Computed properties of CuSc2AsS2 (I-4m2)

CuSc2AsS2 was built from CuGa2AsS2 (I-4m2; itself a constructed crystal) by replacing Ga by Sc.

How was it computed?
The geometry is from HSE06 (our DFT code, 420 eV cutoff) under symmetry constraints. Values from r2SCAN (our DFT code) and r2SCAN+D3(BJ)+SOC (our DFT code) follow a separate relaxation.

Computing times, on virtual CPUs of a shared AMD EPYC server
Method | k-points | One run
HSE06 (our DFT code) | 6×6×6 | 50 s on 4 CPUs
r2SCAN (our DFT code) | 6×6×6 | 46 s on 1 CPU
r2SCAN+D3(BJ)+SOC (our DFT code) | 6×6×6 | 71 s on 1 CPU
One run is the wall time to compute the 6-atom cell from scratch, at fixed geometry with those k-points, plus any analysis of its bands, orbitals and charges, which differs between methods.

The formation energy's elemental references include the S8 molecule.

Where are the atoms?
The crystal is tetragonal (I-4m2). Its primitive cell in POSCAR format:
CuSc2AsS2
1.0
-4.1214 0 0
0 0 -4.1214
-2.0607 -8.2807 -2.0607
S Cu Sc As
2 1 2 1
Direct
0.5716 0.0716 0.8567
0.9284 0.4284 0.1433
0 0 0
0.3477 0.3477 0.3046
0.6523 0.6523 0.6954
0.25 0.75 0.5

What does the calculation predict?
Band gap (eV): HSE06 gives 1.89, r2SCAN gives 1.06, r2SCAN+D3(BJ)+SOC gives 1.02
Formation energy (eV/atom): HSE06 gives −1.267, r2SCAN gives −1.278, r2SCAN+D3(BJ)+SOC gives −1.289
Volume per atom (Å³): HSE06 gives 23.44, r2SCAN gives 23.14, r2SCAN+D3(BJ)+SOC gives 22.77
Harmonic-mean electron mass (m_e): r2SCAN gives 1.105, r2SCAN+D3(BJ)+SOC gives 1.086

In HSE06 the gap is indirect. N12 in the program VASP disagrees on the formation energy, giving −0.930 eV/atom. The hybrid ωB97X in the program VASP has no result, as its cell changes shape by over a third as it relaxes.

What is known of its stability?
At 0 K, HSE06 finds no imaginary vibration at the zone centre, though PBEsol in the program VASP finds almost no stiffness against one strain.